Relaxed structures from a DFT study of CNH2 adsorbed on Mo/N-terminated β-Mo2N(001)

They can include metastable forms and reference structures, such as a clean host or a free molecule. Learned potentials proposed many of the starting structures, and made any amorphous part.

A slab (CH2Mo72N37), relaxed in rev-vdW-DF2 with the first 72 atoms held:
112
Lattice="12.0037 0 0 -3.0009 9.0027 0 0 0 25" pbc="T T F"
Mo 1.511 1.5 6
Mo 7.512 1.5 6
Mo -1.49 4.501 6
Mo 4.511 4.501 6
Mo 1.51 7.502 6
Mo 7.512 7.502 6
N 0.01 0 6.094
N 6.012 0 6.094
N 3.011 3.001 6.094
N 9.013 3.001 6.094
N 0.01 6.002 6.094
N 6.012 6.002 6.094
Mo 4.511 1.5 6.188
Mo 10.513 1.5 6.188
Mo 1.511 4.501 6.188
Mo 7.512 4.501 6.188
Mo -1.49 7.502 6.188
Mo 4.511 7.502 6.188
Mo 3.011 0 7.997
Mo 9.013 0 7.997
Mo 0.01 3.001 7.997
Mo 6.012 3.001 7.997
Mo 3.011 6.002 7.997
Mo 9.013 6.002 7.997
N 1.511 1.5 8.091
N 7.512 1.5 8.091
N -1.49 4.501 8.091
N 4.511 4.501 8.091
N 1.51 7.502 8.091
N 7.512 7.502 8.091
Mo 0.01 0 8.185
Mo 6.012 0 8.185
Mo 3.011 3.001 8.185
Mo 9.013 3.001 8.185
Mo 0.01 6.002 8.185
Mo 6.012 6.002 8.185
Mo 4.511 1.5 9.993
Mo 10.513 1.5 9.993
Mo 1.511 4.501 9.993
Mo 7.512 4.501 9.993
Mo -1.49 7.502 9.993
Mo 4.511 7.502 9.993
N 3.011 0 10.088
N 9.013 0 10.088
N 0.01 3.001 10.088
N 6.012 3.001 10.088
N 3.011 6.002 10.088
N 9.013 6.002 10.088
Mo 1.511 1.5 10.182
Mo 7.512 1.5 10.182
Mo -1.49 4.501 10.182
Mo 4.511 4.501 10.182
Mo 1.51 7.502 10.182
Mo 7.512 7.502 10.182
Mo 0.01 0 11.99
Mo 6.012 0 11.99
Mo 3.011 3.001 11.99
Mo 9.013 3.001 11.99
Mo 0.01 6.002 11.99
Mo 6.012 6.002 11.99
N 4.511 1.5 12.084
N 10.513 1.5 12.084
N 1.511 4.501 12.084
N 7.512 4.501 12.084
N -1.49 7.502 12.084
N 4.511 7.502 12.084
Mo 3.011 0 12.178
Mo 9.013 0 12.178
Mo 0.01 3.001 12.178
Mo 6.012 3.001 12.178
Mo 3.011 6.002 12.178
Mo 9.013 6.002 12.178
N 5.997 0.01 14.067
N 2.993 3.021 14.057
N 9.025 2.974 14.054
N 0.009 6.005 14.061
N 6.025 5.99 14.065
N -2.993 8.994 14.06
Mo 1.497 1.509 14.159
Mo 4.508 1.528 14.245
Mo 7.499 1.497 14.169
Mo -1.477 4.489 14.155
Mo 4.499 4.53 14.163
Mo 7.522 4.478 14.245
Mo 1.526 7.497 14.171
Mo 4.495 7.486 14.175
Mo 7.522 7.483 14.169
Mo 10.572 1.544 14.253
Mo 1.477 4.481 14.263
Mo -1.493 7.5 14.27
Mo 3.026 0.025 15.991
Mo 0.014 3.004 15.991
Mo 6.026 3.002 15.996
Mo 9.019 3.03 16.05
Mo 9.005 5.995 15.998
Mo 0.038 0.013 16.057
Mo 3.019 2.981 16.051
Mo -0.012 6.001 16.059
Mo 3.098 6.098 16.09
Mo 5.868 6.069 16.074
Mo 3.091 8.866 16.076
Mo 5.973 8.951 16.067
N 1.507 1.514 16.345
N 7.508 1.546 16.311
N 4.498 4.449 16.316
N -1.48 4.49 16.342
N 1.446 7.504 16.316
N 7.568 7.481 16.308
C 4.609 7.596 17.056
N 5.317 8.297 18.119
H 5.982 7.761 18.686
H 4.787 8.966 18.686

A slab (CH2Mo72N37), relaxed in rev-vdW-DF2 with the first 72 atoms held:
112
Lattice="12.0037 0 0 -3.0009 9.0027 0 0 0 25" pbc="T T F"
Mo 1.511 1.5 6
Mo 7.512 1.5 6
Mo -1.49 4.501 6
Mo 4.511 4.501 6
Mo 1.51 7.502 6
Mo 7.512 7.502 6
N 0.01 0 6.094
N 6.012 0 6.094
N 3.011 3.001 6.094
N 9.013 3.001 6.094
N 0.01 6.002 6.094
N 6.012 6.002 6.094
Mo 4.511 1.5 6.188
Mo 10.513 1.5 6.188
Mo 1.511 4.501 6.188
Mo 7.512 4.501 6.188
Mo -1.49 7.502 6.188
Mo 4.511 7.502 6.188
Mo 3.011 0 7.997
Mo 9.013 0 7.997
Mo 0.01 3.001 7.997
Mo 6.012 3.001 7.997
Mo 3.011 6.002 7.997
Mo 9.013 6.002 7.997
N 1.511 1.5 8.091
N 7.512 1.5 8.091
N -1.49 4.501 8.091
N 4.511 4.501 8.091
N 1.51 7.502 8.091
N 7.512 7.502 8.091
Mo 0.01 0 8.185
Mo 6.012 0 8.185
Mo 3.011 3.001 8.185
Mo 9.013 3.001 8.185
Mo 0.01 6.002 8.185
Mo 6.012 6.002 8.185
Mo 4.511 1.5 9.993
Mo 10.513 1.5 9.993
Mo 1.511 4.501 9.993
Mo 7.512 4.501 9.993
Mo -1.49 7.502 9.993
Mo 4.511 7.502 9.993
N 3.011 0 10.088
N 9.013 0 10.088
N 0.01 3.001 10.088
N 6.012 3.001 10.088
N 3.011 6.002 10.088
N 9.013 6.002 10.088
Mo 1.511 1.5 10.182
Mo 7.512 1.5 10.182
Mo -1.49 4.501 10.182
Mo 4.511 4.501 10.182
Mo 1.51 7.502 10.182
Mo 7.512 7.502 10.182
Mo 0.01 0 11.99
Mo 6.012 0 11.99
Mo 3.011 3.001 11.99
Mo 9.013 3.001 11.99
Mo 0.01 6.002 11.99
Mo 6.012 6.002 11.99
N 4.511 1.5 12.084
N 10.513 1.5 12.084
N 1.511 4.501 12.084
N 7.512 4.501 12.084
N -1.49 7.502 12.084
N 4.511 7.502 12.084
Mo 3.011 0 12.178
Mo 9.013 0 12.178
Mo 0.01 3.001 12.178
Mo 6.012 3.001 12.178
Mo 3.011 6.002 12.178
Mo 9.013 6.002 12.178
N 9.026 2.988 14.027
N 6 0.018 14.056
N 3.009 3.007 14.054
N 0.01 5.994 14.06
N 5.997 6.017 14.076
N -2.98 8.99 14.053
Mo 1.52 1.492 14.156
Mo 4.456 1.456 14.241
Mo 7.516 1.524 14.17
Mo 4.513 4.515 14.161
Mo 7.527 4.488 14.191
Mo 10.504 4.487 14.171
Mo -1.435 7.545 14.242
Mo 1.498 7.513 14.159
Mo 7.504 7.491 14.163
Mo 10.517 1.48 14.266
Mo 1.511 4.502 14.273
Mo 4.513 7.512 14.253
Mo 0.013 0.002 16.047
Mo 3.012 0.001 15.995
Mo 9.018 0.002 15.995
Mo 0.009 2.983 15.992
Mo 3.012 6.022 15.991
Mo 3.003 2.991 16.054
Mo 6.082 3.116 16.053
Mo 8.913 3.087 16.128
Mo 6.13 5.891 16.105
Mo 8.906 5.919 16.053
Mo 0.019 6.012 16.059
Mo 3.008 8.992 16.052
N 1.52 1.484 16.335
N 7.499 1.462 16.313
N -1.44 4.492 16.306
N 4.45 4.519 16.296
N 1.5 7.517 16.343
N 7.511 7.548 16.306
C 7.562 4.449 17.099
N 8.241 3.766 18.191
H 7.682 3.128 18.765
H 8.884 4.322 18.764
